Relaxed point defects in HfTiO4 (P21212)

Each is one defect in a periodic cell, named by the atoms that it adds and removes. Nearby atoms may have rearranged, and its site needn't be the most stable one. Unless it was free, the lattice is the bulk crystal's, which may come from another functional.

One interstitial Zn atom (Hf16O64Ti16Zn, charge +2), loosely relaxed in r2SCAN:
97
Lattice="-9.4136 0 5.6351 -9.4136 0 -5.6351 0 -10.1652 5.6351" pbc="T T T"
O -8.302 -0.875 -3.533
Ti -9.422 -2.506 -3.24
Ti -11.83 -0.027 -2.359
Ti -7.025 -0.115 -2.334
O -8.168 -3.405 -2.107
O -5.953 -1.67 -2.083
O -10.672 -1.642 -2.089
O -8.111 -5.886 -0.855
O -10.727 -4.275 -0.803
O -6.038 -4.258 -0.842
O -12.808 -0.812 -0.804
O -8.1 -0.84 -0.824
O -3.373 -0.829 -0.813
Hf -11.767 -2.543 -0.456
Hf -7.064 -2.563 -0.417
Hf -9.371 -10.161 0.439
Hf -14.103 -5.093 0.444
Hf -4.75 -5.091 0.441
Hf -9.387 -5.111 0.478
Hf -4.707 -0.01 0.454
O -8.339 -8.408 0.73
O -5.783 -6.843 0.73
O -13.078 -3.362 0.834
O -8.384 -3.388 0.843
O -3.693 -3.381 0.831
O -15.149 -1.7 0.843
O -10.455 -1.725 0.835
O -5.745 -1.723 0.833
O -1.014 -1.705 0.829
O -10.466 -6.807 0.874
Zn -7.06 -7.629 2.05
O -10.554 -9.285 2.082
O -5.819 -9.279 2.138
O -13.005 -5.962 2.096
O -8.304 -5.977 2.139
O -3.566 -5.967 2.083
O -15.223 -4.17 2.075
O -10.521 -4.193 2.116
O -5.82 -4.211 2.102
O -1.101 -4.178 2.114
O -13.014 -0.894 2.115
O -8.312 -0.916 2.075
O -3.606 -0.91 2.113
Ti -14.093 -7.628 2.363
Ti -9.442 -2.55 2.369
Ti -4.697 -2.579 2.397
Ti -14.097 -2.537 2.37
Ti -9.67 -7.672 2.455
Ti -4.45 -7.577 2.455
Ti -16.508 -5.007 3.185
Ti -7.028 -0.079 3.186
Ti -2.288 -5.059 3.277
Ti -11.825 -5.015 3.252
Ti -7.099 -4.969 3.299
Ti -11.712 -0.072 3.251
O -15.359 -6.698 3.441
O -12.883 -8.514 3.542
O -8.199 -8.481 3.498
O -5.922 -6.775 3.497
O -1.236 -6.738 3.542
O -12.875 -3.417 3.547
O -3.449 -3.444 3.547
O -10.66 -1.67 3.546
O -5.953 -1.683 3.529
O -3.41 -8.539 3.578
O -10.711 -6.714 3.578
O -8.168 -3.418 3.551
O -15.425 -9.366 4.781
O -6.042 -9.355 4.824
O -1.288 -9.352 4.811
O -10.737 -9.316 4.799
O -12.834 -5.9 4.811
O -8.081 -5.899 4.823
O -3.385 -5.938 4.799
O -10.749 -4.259 4.823
O -6.023 -4.249 4.812
O -8.084 -0.83 4.793
Hf -16.474 -7.627 4.889
Hf -11.79 -7.61 5.194
Hf -7.059 -7.625 5.203
Hf -2.331 -7.643 5.194
Hf -11.766 -2.543 5.23
Hf -7.058 -2.523 5.217
Hf -9.429 -10.158 6.08
Hf -14.147 -10.139 6.112
Hf -9.413 -5.075 6.089
O -8.399 -8.449 6.429
O -5.72 -6.802 6.429
O -3.661 -8.457 6.461
O -13.069 -8.443 6.509
O -10.46 -6.795 6.461
O -8.375 -3.364 6.468
O -10.53 -9.29 7.73
O -5.805 -9.285 7.727
O -8.315 -5.968 7.727
Ti -9.442 -7.627 7.997
O -8.175 -8.555 9.077

One interstitial Li atom (Hf32LiO128Ti32, charge +1), loosely relaxed in r2SCAN:
193
Lattice="9.4136 10.1652 0 9.4136 -10.1652 0 9.4136 0 -11.2701" pbc="T T T"
Hf 14.122 -5.087 -10.81
Hf 18.836 -5.094 -10.802
Hf 9.448 0.014 -10.822
Hf 14.112 0.013 -10.801
Hf 18.826 0.006 -10.81
Hf 23.531 0.001 -10.812
Hf 14.085 5.069 -10.823
Hf 18.831 5.082 -10.812
O 19.863 -3.374 -10.45
O 22.498 -1.721 -10.451
O 10.501 1.749 -10.468
O 19.86 1.723 -10.454
O 24.569 1.719 -10.451
O 13.033 3.334 -10.468
O 17.792 3.364 -10.451
O 22.502 3.36 -10.454
O 15.137 6.785 -10.46
O 19.864 6.804 -10.451
O 17.811 8.462 -10.46
O 17.78 -6.818 -10.438
O 15.153 -3.359 -10.447
O 13.085 -1.708 -10.45
O 17.795 -1.723 -10.448
O 15.168 1.736 -10.438
O 17.713 -9.28 -9.177
O 15.221 -5.965 -9.157
O 13.018 -4.186 -9.167
O 17.727 -4.201 -9.157
O 22.427 -4.206 -9.166
O 10.521 -0.877 -9.165
O 15.221 -0.881 -9.157
O 19.931 -0.896 -9.167
O 24.635 -0.898 -9.164
O 17.727 0.883 -9.157
O 22.433 0.884 -9.164
Li 11.768 2.544 -9.164
O 15.235 4.198 -9.177
O 19.929 4.199 -9.164
O 17.726 5.981 -9.164
O 19.948 -6.005 -9.149
O 13 0.923 -9.149
Ti 18.673 -7.647 -8.86
Ti 23.529 -2.558 -8.881
Ti 14.121 -2.539 -8.889
Ti 18.827 -2.543 -8.89
Ti 18.836 2.542 -8.874
Ti 23.526 2.541 -8.874
Ti 14.275 2.565 -8.859
Ti 18.833 7.641 -8.881
Ti 11.763 -5.074 -8.036
Ti 16.439 -5.041 -8.027
Ti 7.026 -0.018 -8.016
Ti 11.783 -0.031 -8.012
Ti 16.509 -0.04 -8.027
Ti 21.185 -0.008 -8.036
Ti 11.75 5.117 -8.012
Ti 16.509 5.101 -8.016
O 12.866 -6.732 -7.752
O 20.082 1.65 -7.751
O 10.676 1.687 -7.789
O 12.858 3.396 -7.79
O 15.368 -8.514 -7.741
O 17.548 -6.726 -7.726
O 10.662 -3.418 -7.745
O 15.367 -3.418 -7.738
O 20.08 -3.431 -7.743
O 12.869 -1.651 -7.743
O 17.581 -1.664 -7.738
O 22.286 -1.664 -7.745
O 8.158 -1.647 -7.745
O 15.4 1.644 -7.725
O 17.58 3.432 -7.742
O 15.376 6.73 -7.745
O 15.429 -5.899 -6.453
O 12.797 -4.256 -6.458
O 17.5 -4.262 -6.45
O 10.731 -0.814 -6.456
O 15.448 -0.82 -6.45
O 20.151 -0.827 -6.458
O 8.097 0.839 -6.465
O 17.519 0.817 -6.453
O 22.215 0.817 -6.458
O 15.437 4.244 -6.466
O 20.146 4.266 -6.458
O 12.803 5.897 -6.456
O 17.507 5.9 -6.455
O 15.441 9.349 -6.454
O 12.796 0.818 -6.447
O 10.738 4.265 -6.447
Hf 16.456 -7.62 -6.079
Hf 11.766 -2.542 -6.088
Hf 16.474 -2.541 -6.072
Hf 21.183 -2.54 -6.087
Hf 11.767 2.542 -6.09
Hf 16.492 2.537 -6.079
Hf 21.181 2.542 -6.107
Hf 16.474 7.624 -6.099
Hf 9.427 -5.078 -5.172
Hf 14.112 -5.077 -5.178
Hf 4.694 -0.004 -5.172
Hf 9.406 0.008 -5.177
Hf 14.125 0.002 -5.176
Hf 18.837 -0.005 -5.178
Hf 9.41 5.081 -5.175
Hf 14.13 5.076 -5.177
O 13.092 -6.808 -4.83
O 10.447 -3.357 -4.813
O 15.154 -3.361 -4.807
O 8.376 -1.719 -4.819
O 13.088 -1.716 -4.816
O 17.795 -1.721 -4.807
O 5.739 1.712 -4.807
O 10.444 1.723 -4.822
O 15.16 1.722 -4.816
O 19.856 1.725 -4.829
O 8.375 3.361 -4.815
O 13.09 3.361 -4.823
O 17.796 3.371 -4.807
O 10.447 6.799 -4.816
O 15.158 6.802 -4.819
O 13.087 8.44 -4.813
O 13.018 -9.281 -3.536
O 10.517 -5.967 -3.536
O 15.224 -5.969 -3.534
O 8.312 -4.191 -3.526
O 13.012 -4.182 -3.538
O 17.723 -4.195 -3.527
O 5.809 -0.891 -3.526
O 10.51 -0.882 -3.531
O 15.225 -0.888 -3.527
O 19.937 -0.9 -3.537
O 8.305 0.888 -3.529
O 13.021 0.89 -3.529
O 17.723 0.886 -3.534
O 10.514 4.193 -3.529
O 15.229 4.195 -3.529
O 13.025 5.965 -3.532
Ti 14.136 -7.62 -3.255
Ti 18.812 2.537 -3.255
Ti 9.401 -2.529 -3.239
Ti 14.123 -2.533 -3.233
Ti 18.826 -2.549 -3.233
Ti 9.412 2.543 -3.238
Ti 14.123 2.54 -3.238
Ti 14.133 7.612 -3.238
Ti 7.069 -5.085 -2.394
Ti 11.746 -5.041 -2.419
Ti 2.374 -0.041 -2.418
Ti 7.051 0.003 -2.393
Ti 11.765 0.004 -2.404
Ti 16.483 -0.012 -2.395
Ti 7.052 5.096 -2.395
Ti 11.769 5.08 -2.404
O 10.661 -8.536 -2.143
O 8.166 -6.741 -2.106
O 12.873 -6.712 -2.144
O 5.965 -3.432 -2.103
O 10.659 -3.412 -2.112
O 15.372 -3.423 -2.104
O 3.462 -1.67 -2.112
O 17.576 -1.659 -2.104
O 8.156 -1.65 -2.103
O 12.867 -1.65 -2.106
O 15.374 1.648 -2.108
O 5.955 1.659 -2.106
O 10.664 1.657 -2.112
O 8.161 3.435 -2.108
O 12.87 3.427 -2.112
O 10.668 6.733 -2.106
O 10.718 -5.893 -0.844
O 8.099 -4.268 -0.806
O 12.789 -4.258 -0.83
O 6.022 -0.813 -0.805
O 10.727 -0.817 -0.822
O 15.445 -0.82 -0.817
O 3.403 0.811 -0.844
O 8.092 0.824 -0.82
O 12.8 0.819 -0.822
O 17.524 0.822 -0.821
O 6.01 4.262 -0.821
O 10.735 4.264 -0.822
O 15.442 4.26 -0.819
O 8.089 5.902 -0.817
O 12.807 5.9 -0.822
O 10.746 9.341 -0.829
Hf 11.767 -7.624 -0.602
Hf 7.06 -2.541 -0.459
Hf 11.764 -2.531 -0.457
Hf 11.767 2.542 -0.461
Hf 16.459 2.528 -0.477
Hf 7.075 2.556 -0.477
Hf 11.771 7.614 -0.457
Hf 16.474 -2.541 -0.44

One interstitial Cl atom (ClHf16O64Ti16, charge -1), loosely relaxed in r2SCAN:
97
Lattice="-9.4136 0 5.6351 -9.4136 0 -5.6351 0 -10.1652 5.6351" pbc="T T T"
Hf -9.559 -0.241 -5.213
O -8.413 -1.04 -3.454
Ti -9.42 -2.605 -3.18
Ti -7.06 -0.035 -2.33
O -8.126 -3.4 -2.106
O -10.685 -1.658 -2.096
O -5.952 -1.649 -2.121
O -7.978 -5.644 -0.866
O -5.889 -4.202 -0.874
O -10.688 -4.26 -0.787
O -8.048 -0.853 -0.801
O -3.404 -0.861 -0.842
O -12.795 -0.816 -0.812
Hf -7.005 -2.587 -0.425
Hf -11.725 -2.542 -0.44
O -9.358 -7.336 0.232
Hf -14.1 -5.112 0.437
Hf -4.681 -5.143 0.428
Hf -9.413 -5.132 0.527
O -5.766 -6.819 0.776
O -13.08 -3.372 0.786
O -8.34 -3.396 0.824
O -3.659 -3.385 0.805
O -1.12 -1.864 0.81
O -15.157 -1.656 0.815
O -10.399 -1.692 0.814
O -5.695 -1.704 0.82
Cl -7.745 -8.95 1.242
O -10.95 -6.337 1.421
O -10.518 -9.242 2.015
O -15.236 -4.132 2.026
O -3.573 -5.965 2.116
O -1.107 -4.277 2.118
O -5.787 -4.195 2.086
O -10.456 -4.063 2.126
O -12.95 -0.912 2.085
O -8.26 -0.857 2.102
O -3.575 -0.877 2.12
O -8.294 -5.974 2.167
O -13.204 -5.931 2.195
O -5.523 -9.336 2.311
Ti -9.497 -7.567 2.336
Ti -14.11 -7.604 2.375
Ti -4.666 -2.571 2.373
Ti -14.083 -2.546 2.379
Ti -9.357 -2.488 2.412
Ti -4.639 -7.667 2.468
Ti -11.629 -5.241 3.068
Ti -16.467 -5.028 3.164
Ti -11.779 -10.16 3.27
Ti -7.018 -5.072 3.251
Ti -2.342 -5.12 3.263
Ti -6.976 -0.001 3.27
O -12.845 -3.461 3.435
O -12.838 -8.501 3.532
O -15.42 -6.72 3.505
O -5.933 -6.744 3.533
O -8.109 -3.418 3.53
O -3.438 -3.443 3.535
O -5.923 -1.651 3.534
O -3.345 -8.467 3.622
O -1.21 -6.743 3.573
O -10.607 -1.631 3.566
O -8.242 -8.536 3.697
O -10.54 -6.768 3.713
O -10.731 -9.367 4.826
O -1.336 -9.41 4.838
O -15.404 -9.285 4.789
O -12.762 -5.932 4.792
O -8.045 -5.867 4.847
O -10.711 -4.311 4.751
O -5.978 -4.257 4.792
O -8.099 -0.865 4.831
O -6.024 -9.357 4.854
O -3.306 -5.956 4.879
Hf -16.571 -7.455 5.036
Hf -11.821 -2.639 5.046
Hf -11.746 -7.631 5.214
Hf -7.088 -7.63 5.16
Hf -7.033 -2.564 5.201
Hf -2.096 -7.578 5.346
Hf -14.105 -10.127 6.09
Hf -9.364 -10.148 6.088
Hf -4.65 -10.14 6.091
Hf -9.429 -5.091 6.073
O -5.729 -6.824 6.449
O -13.047 -8.435 6.506
O -8.351 -8.433 6.508
O -3.603 -8.421 6.472
O -10.44 -6.817 6.502
O -8.382 -3.389 6.451
O -10.498 -9.276 7.744
O -5.783 -9.287 7.739
O -8.295 -5.967 7.734
Ti -9.411 -7.633 8.032
Ti -11.781 -10.122 8.885
O -8.167 -8.518 9.178

One interstitial Cl atom (ClHf16O64Ti16, charge +1), loosely relaxed in r2SCAN:
97
Lattice="-9.4136 0 5.6351 -9.4136 0 -5.6351 0 -10.1652 5.6351" pbc="T T T"
Hf -9.319 -0.072 -4.998
O -8.293 -0.922 -3.45
Ti -9.42 -2.599 -3.162
Ti -11.727 -0.018 -2.371
O -10.65 -1.663 -2.068
O -5.96 -1.652 -2.065
O -8.172 -3.456 -2.038
O -3.454 -0.856 -0.851
O -8.091 -5.96 -0.797
O -10.73 -4.259 -0.801
O -6.032 -4.251 -0.794
O -12.78 -0.814 -0.789
O -8.093 -0.815 -0.772
Hf -11.776 -2.552 -0.407
Hf -7.064 -2.517 -0.403
Hf -14.142 -5.078 0.504
Hf -9.405 -5.077 0.471
Hf -4.672 -5.067 0.461
Hf -14.114 -0.015 0.482
Hf -9.441 -0.002 0.495
O -10.411 -6.831 0.803
O -3.646 -3.351 0.834
O -10.429 -1.742 0.845
O -5.727 -6.76 0.86
O -13.094 -3.374 0.859
O -8.36 -3.371 0.868
O -15.147 -1.727 0.865
O -5.744 -1.69 0.864
O -1.017 -1.738 0.855
O -8.261 -8.474 0.983
O -10.487 -9.285 2.148
O -5.794 -9.279 2.147
O -12.999 -5.983 2.11
O -8.298 -5.964 2.124
O -3.613 -5.949 2.113
O -15.244 -4.196 2.146
O -10.509 -4.196 2.117
O -5.788 -4.18 2.117
O -1.105 -4.182 2.104
O -13.033 -0.918 2.105
O -3.561 -0.889 2.106
O -8.298 -0.857 2.158
Ti -14.097 -7.607 2.424
Ti -9.362 -7.617 2.432
Ti -4.703 -7.616 2.424
Ti -14.141 -2.565 2.445
Ti -4.63 -2.551 2.379
Ti -9.402 -2.535 2.428
Ti -11.744 -5.086 3.245
Ti -7.031 -5.064 3.239
Ti -2.362 -5.065 3.237
Ti -6.889 -0.123 3.234
Ti -11.845 -0.006 3.179
Ti -7.034 -10.149 3.304
Ti -16.435 -5.092 3.323
O -12.858 -8.51 3.542
O -10.658 -6.72 3.539
O -1.343 -6.663 3.493
O -10.662 -1.615 3.536
O -8.164 -8.513 3.596
O -3.472 -8.493 3.554
O -15.302 -6.686 3.594
O -5.958 -6.736 3.551
O -12.883 -3.437 3.554
O -8.158 -3.425 3.568
O -3.453 -3.395 3.556
O -5.886 -1.686 3.577
O -15.413 -9.348 4.844
O -10.713 -9.336 4.807
O -12.782 -5.899 4.825
O -8.099 -5.896 4.825
O -3.433 -5.868 4.83
O -6.016 -4.288 4.826
O -10.731 -4.216 4.794
O -6.027 -9.333 4.856
O -8.01 -0.853 4.897
O -1.515 -9.433 4.98
Hf -11.792 -7.65 5.155
Hf -7.064 -7.606 5.198
Hf -2.413 -7.546 5.209
Hf -7.027 -2.565 5.229
Hf -11.753 -2.492 5.17
Hf -16.405 -7.623 5.276
Hf -9.399 -4.995 6.036
Hf -4.681 -10.16 6.104
O -10.473 -6.723 6.432
O -13.116 -8.426 6.458
O -8.444 -8.406 6.452
O -3.684 -8.414 6.472
O -5.769 -6.798 6.515
O -8.352 -3.356 6.508
O -10.701 -9.297 7.617
O -8.349 -5.929 7.74
O -5.741 -9.307 7.77
Ti -9.468 -7.429 7.856
O -7.803 -8.379 8.981
Cl -9.307 -8.85 9.76

One interstitial Cl atom (ClHf16O64Ti16, charge +3), loosely relaxed in r2SCAN:
97
Lattice="-9.4136 0 5.6351 -9.4136 0 -5.6351 0 -10.1652 5.6351" pbc="T T T"
Hf -9.516 -0.004 -5.237
O -8.265 -1.169 -3.601
Ti -9.583 -2.751 -3.276
Cl -8.149 -0.116 -2.421
O -8.195 -3.449 -2.113
O -10.647 -1.681 -2.137
O -5.834 -1.725 -2.082
Ti -5.063 -0.012 -2.145
O -8.211 -0.834 -0.958
O -8.145 -5.903 -0.861
O -10.745 -4.263 -0.895
O -6.058 -4.259 -0.854
O -12.779 -0.828 -0.821
O -3.576 -0.732 -0.831
Hf -7.004 -2.573 -0.48
Hf -11.757 -2.539 -0.493
Hf -14.172 -5.112 0.375
Hf -9.445 -5.056 0.426
Hf -4.707 -5.065 0.396
O -10.491 -6.767 0.744
O -5.773 -6.775 0.801
O -13.089 -3.395 0.785
O -8.409 -3.298 0.77
O -3.737 -3.336 0.804
O -15.136 -1.702 0.781
O -10.513 -1.672 0.826
O -1.111 -1.722 0.796
O -8.393 -8.516 0.876
O -5.804 -1.709 0.853
O -8.33 -5.918 2.044
O -3.61 -5.945 2.028
O -1.181 -4.276 2.021
O -15.275 -4.204 2.041
O -10.525 -9.291 2.079
O -5.708 -9.22 2.072
O -13.054 -5.922 2.072
O -5.846 -4.201 2.067
O -10.533 -4.15 2.052
O -8.344 -0.873 2.074
O -3.584 -0.948 2.182
O -13.125 -0.799 2.19
Ti -4.702 -7.508 2.283
Ti -14.157 -2.708 2.258
Ti -9.455 -7.55 2.364
Ti -14.125 -7.5 2.44
Ti -9.383 -2.567 2.355
Ti -4.8 -2.628 2.439
Ti -16.555 -5.086 3.245
Ti -7.073 -5.115 3.228
Ti -11.779 -5.037 3.199
Ti -11.628 -0.024 3.211
Ti -11.747 -10.139 3.256
Ti -2.408 -5.108 3.257
O -3.607 -8.604 3.511
O -12.883 -8.519 3.52
O -1.316 -6.758 3.489
O -5.952 -6.718 3.516
O -10.715 -6.638 3.493
O -3.484 -3.461 3.524
O -12.907 -3.405 3.498
O -8.197 -3.417 3.508
O -10.704 -1.614 3.529
O -5.996 -1.628 3.533
O -15.413 -6.707 3.557
O -8.373 -8.105 3.686
O -3.438 -5.935 4.748
O -15.506 -9.323 4.821
O -10.727 -9.342 4.788
O -1.377 -9.344 4.767
O -12.837 -5.891 4.758
O -8.002 -5.819 4.847
O -10.802 -4.193 4.776
O -6.003 -4.196 4.75
O -8.147 -0.824 4.818
O -5.917 -9.363 4.931
Hf -11.773 -7.592 5.114
Hf -11.875 -2.505 5.148
Hf -16.549 -7.625 5.196
Hf -7.072 -7.63 5.173
Hf -2.415 -7.623 5.173
Hf -7.084 -2.537 5.183
Hf -14.124 -10.13 5.993
Hf -9.461 -5.083 5.969
Hf -9.518 -10.096 6.198
Hf -4.695 -10.148 6.45
O -13.078 -8.413 6.393
O -10.424 -6.821 6.399
O -8.452 -3.375 6.428
O -8.348 -8.462 6.487
O -3.666 -8.41 6.509
O -5.755 -6.79 6.477
O -10.557 -9.224 7.712
O -8.35 -5.943 7.705
O -5.86 -9.22 7.832
Ti -9.392 -7.52 8.017
Ti -7.129 -10.147 8.9
O -8.24 -8.499 9.193

One interstitial Cl atom (ClHf16O64Ti16, charge +5), loosely relaxed in r2SCAN:
97
Lattice="-9.4136 0 5.6351 -9.4136 0 -5.6351 0 -10.1652 5.6351" pbc="T T T"
Hf -9.388 -0.004 -5.234
O -8.315 -0.871 -3.529
Ti -9.406 -2.546 -3.275
Ti -11.778 -0.059 -2.455
Ti -7.111 -0.332 -2.186
O -8.171 -3.423 -2.094
O -10.662 -1.662 -2.118
O -5.964 -1.714 -2.031
O -8.108 -5.887 -0.87
O -6.043 -4.286 -0.87
O -12.781 -0.844 -0.889
O -10.734 -4.293 -0.834
O -8.153 -0.905 -0.788
O -3.409 -0.831 -0.824
Hf -11.752 -2.564 -0.518
Hf -7.063 -2.655 -0.352
Hf -14.085 -0.054 0.299
Hf -14.091 -5.057 0.433
Hf -9.376 -5.09 0.433
Hf -4.738 -5.085 0.39
Hf -9.521 -0.022 0.52
Hf -4.739 -0.018 0.467
O -8.356 -8.408 0.754
O -5.686 -6.907 0.77
O -10.534 -6.766 0.781
O -3.72 -3.393 0.82
O -13.096 -3.308 0.806
O -10.51 -1.759 0.848
O -1.018 -1.699 0.823
O -8.402 -3.405 0.888
O -5.772 -1.733 0.857
O -15.184 -1.634 0.859
O -10.529 -9.257 2.047
O -3.499 -5.942 1.997
O -15.233 -4.139 2.044
O -13.004 -5.951 2.065
O -8.366 -5.987 2.126
O -10.545 -4.197 2.091
O -5.849 -4.245 2.076
O -1.087 -4.196 2.077
O -8.35 -0.939 2.091
O -3.611 -0.924 2.077
O -13.104 -0.827 2.093
O -6.036 -9.083 2.157
Ti -9.751 -7.564 2.239
Ti -4.255 -7.545 2.227
Cl -6.95 -7.808 2.302
Ti -14.07 -2.529 2.337
Ti -14.067 -7.626 2.382
Ti -9.528 -2.553 2.372
Ti -4.732 -2.601 2.389
Ti -16.507 -5.016 3.145
Ti -11.847 -4.997 3.245
Ti -7.061 -0.082 3.178
O -8.023 -8.393 3.337
Ti -2.261 -5.033 3.266
Ti -7.211 -4.884 3.277
Ti -11.761 -0.082 3.273
O -6.03 -6.999 3.357
O -12.863 -8.552 3.515
O -3.458 -8.545 3.52
O -15.357 -6.698 3.456
O -10.704 -6.706 3.516
O -1.27 -6.736 3.522
O -3.452 -3.463 3.527
O -12.892 -3.401 3.535
O -5.951 -1.683 3.548
O -8.227 -3.41 3.586
O -10.708 -1.67 3.552
O -10.68 -9.341 4.746
O -3.469 -5.945 4.719
O -15.437 -9.362 4.771
O -6.123 -9.362 4.827
O -1.332 -9.346 4.8
O -8.052 -5.978 4.793
O -12.831 -5.928 4.774
O -10.765 -4.26 4.811
O -6.062 -4.288 4.771
O -8.085 -0.844 4.785
Hf -16.476 -7.621 4.906
Hf -2.428 -7.654 5.122
Hf -11.724 -7.62 5.09
Hf -11.781 -2.542 5.246
Hf -7.05 -2.519 5.233
Hf -7.059 -7.642 5.418
Hf -9.411 -5.098 6.048
O -13.023 -8.517 6.43
O -3.692 -8.459 6.449
O -10.449 -6.822 6.43
O -5.695 -6.763 6.449
O -8.437 -8.507 6.461
O -8.376 -3.384 6.464
O -10.568 -9.293 7.735
O -5.843 -9.254 7.701
O -8.303 -6.01 7.682
Ti -9.471 -7.622 8.017
O -8.194 -8.555 9.108

One interstitial Cl atom (ClHf16O64Ti16, atomic moments summing to 0.9 μB), loosely relaxed in r2SCAN:
97
Lattice="-9.4136 0 5.6351 -9.4136 0 -5.6351 0 -10.1652 5.6351" pbc="T T T"
Hf -9.535 -0.19 -5.204
O -8.375 -1.012 -3.464
Ti -9.427 -2.585 -3.19
Ti -7.047 -0.054 -2.355
O -8.136 -3.414 -2.091
O -10.668 -1.658 -2.092
O -5.954 -1.66 -2.11
O -7.989 -5.771 -0.852
O -5.933 -4.222 -0.853
O -10.687 -4.265 -0.795
O -3.411 -0.859 -0.846
O -12.78 -0.828 -0.807
O -8.053 -0.848 -0.807
Hf -11.714 -2.552 -0.432
Hf -7.025 -2.58 -0.409
O -9.579 -7.372 0.372
Hf -14.098 -5.093 0.424
Hf -4.681 -0.005 0.45
Hf -9.41 -5.148 0.502
Hf -4.669 -5.097 0.456
O -5.698 -6.821 0.78
O -13.069 -3.368 0.803
O -8.356 -3.418 0.823
O -3.654 -3.358 0.83
O -1.09 -1.826 0.823
O -15.154 -1.682 0.829
O -10.392 -1.693 0.819
O -5.714 -1.713 0.835
Cl -7.75 -8.835 1.166
O -11.014 -6.365 1.269
O -15.221 -4.149 2.041
O -10.507 -9.273 2.065
O -3.559 -5.968 2.107
O -5.792 -4.196 2.099
O -1.095 -4.249 2.119
O -10.475 -4.096 2.135
O -12.954 -0.932 2.09
O -8.257 -0.871 2.1
O -3.584 -0.877 2.126
O -8.341 -5.984 2.167
O -13.117 -5.927 2.163
O -5.553 -9.348 2.296
Ti -14.06 -7.636 2.327
Ti -9.503 -7.609 2.446
Ti -4.668 -2.562 2.402
Ti -14.089 -2.548 2.385
Ti -9.37 -2.505 2.408
Ti -4.649 -7.66 2.451
Ti -11.683 -5.144 3.156
Ti -7.049 -5.078 3.241
Ti -16.482 -4.989 3.176
Ti -11.781 -10.164 3.28
Ti -2.342 -5.108 3.258
Ti -6.988 -0.02 3.258
O -15.318 -6.681 3.448
O -12.827 -8.494 3.527
O -5.955 -6.753 3.509
O -12.846 -3.463 3.48
O -8.124 -3.419 3.532
O -3.435 -3.439 3.545
O -5.931 -1.65 3.542
O -3.358 -8.483 3.595
O -1.201 -6.736 3.569
O -10.618 -1.644 3.556
O -8.263 -8.525 3.682
O -10.588 -6.731 3.689
O -6.037 -9.36 4.845
O -1.344 -9.43 4.823
O -15.345 -9.314 4.77
O -10.732 -9.347 4.838
O -12.768 -5.908 4.816
O -8.054 -5.873 4.841
O -3.353 -5.945 4.82
O -10.714 -4.285 4.784
O -5.993 -4.256 4.791
O -8.09 -0.845 4.828
Hf -16.333 -7.47 4.934
Hf -11.806 -2.603 5.091
Hf -11.755 -7.616 5.231
Hf -7.072 -7.623 5.168
Hf -7.041 -2.56 5.201
Hf -2.194 -7.606 5.254
Hf -14.088 -10.16 6.106
Hf -9.366 -10.138 6.086
Hf -9.42 -5.087 6.086
O -5.702 -6.817 6.422
O -13.042 -8.459 6.507
O -8.338 -8.434 6.514
O -3.62 -8.447 6.459
O -10.426 -6.815 6.5
O -8.372 -3.384 6.463
O -5.781 -9.277 7.738
O -8.28 -5.96 7.741
O -10.482 -9.275 7.753
Ti -9.39 -7.631 8.042
Ti -11.762 -10.143 8.869
O -8.146 -8.502 9.206

One interstitial Cl atom (ClHf16O64Ti16, charge +2, atomic moments summing to 0.9 μB), loosely relaxed in r2SCAN:
97
Lattice="-9.4136 0 5.6351 -9.4136 0 -5.6351 0 -10.1652 5.6351" pbc="T T T"
Hf -9.511 -0.01 -5.235
O -8.22 -1.251 -3.816
Ti -9.545 -2.715 -3.271
Cl -8.104 -0.019 -2.712
O -8.198 -3.427 -2.107
O -10.63 -1.667 -2.13
O -5.814 -1.742 -2.08
Ti -5.077 -0.03 -2.148
O -8.154 -5.901 -0.856
O -10.735 -4.261 -0.885
O -6.074 -4.267 -0.859
O -12.772 -0.831 -0.817
O -3.596 -0.741 -0.831
O -8.123 -0.859 -0.63
Hf -11.751 -2.54 -0.489
Hf -7.053 -2.52 -0.445
Hf -14.179 -5.113 0.364
Hf -9.44 -5.054 0.438
Hf -4.732 -5.055 0.387
O -8.439 -8.465 0.816
O -10.513 -6.753 0.76
O -5.772 -6.773 0.799
O -13.08 -3.408 0.78
O -8.404 -3.331 0.824
O -3.738 -3.344 0.809
O -15.105 -1.694 0.777
O -1.142 -1.708 0.793
O -10.528 -1.678 0.853
O -5.784 -1.718 0.886
O -10.579 -9.262 2.048
O -3.6 -5.933 2.026
O -1.163 -4.258 2.03
O -15.28 -4.203 2.033
O -5.668 -9.198 2.063
O -13.064 -5.927 2.069
O -8.341 -5.932 2.066
O -10.55 -4.16 2.065
O -5.847 -4.208 2.086
O -8.37 -0.878 2.135
O -3.58 -0.945 2.193
O -13.125 -0.799 2.19
Ti -4.697 -7.489 2.299
Ti -14.152 -2.715 2.251
Ti -9.472 -7.552 2.353
Ti -14.131 -7.516 2.434
Ti -9.397 -2.552 2.38
Ti -4.798 -2.625 2.453
Ti -7.093 -5.096 3.242
Ti -2.383 -5.105 3.241
Ti -11.79 -5.04 3.197
Ti -11.615 -0.007 3.189
Ti -11.739 -10.139 3.256
Ti -16.547 -5.065 3.261
O -3.593 -8.596 3.51
O -12.897 -8.517 3.524
O -1.315 -6.753 3.495
O -15.418 -6.706 3.543
O -5.953 -6.714 3.523
O -10.707 -6.647 3.496
O -3.479 -3.46 3.53
O -12.912 -3.415 3.495
O -8.207 -3.422 3.536
O -10.716 -1.622 3.545
O -8.359 -8.2 3.649
O -5.999 -1.633 3.55
O -3.44 -5.937 4.742
O -15.504 -9.322 4.826
O -10.736 -9.331 4.777
O -1.384 -9.348 4.769
O -12.85 -5.895 4.758
O -8.033 -5.866 4.833
O -10.813 -4.204 4.782
O -6.034 -4.189 4.772
O -8.159 -0.814 4.792
O -5.876 -9.344 4.925
Hf -11.777 -7.588 5.121
Hf -7.076 -7.655 5.163
Hf -16.537 -7.615 5.183
Hf -2.411 -7.624 5.169
Hf -11.879 -2.511 5.151
Hf -7.101 -2.511 5.224
Hf -14.109 -10.115 5.986
Hf -9.469 -5.095 5.973
Hf -9.47 -10.129 6.131
Hf -4.69 -10.16 6.45
O -13.058 -8.41 6.403
O -10.445 -6.817 6.411
O -8.454 -3.417 6.415
O -8.363 -8.44 6.487
O -3.671 -8.408 6.504
O -5.765 -6.795 6.463
O -10.541 -9.229 7.725
O -8.358 -5.939 7.718
O -5.865 -9.221 7.821
Ti -9.382 -7.536 8.011
Ti -7.133 -10.158 8.898
O -8.226 -8.491 9.183
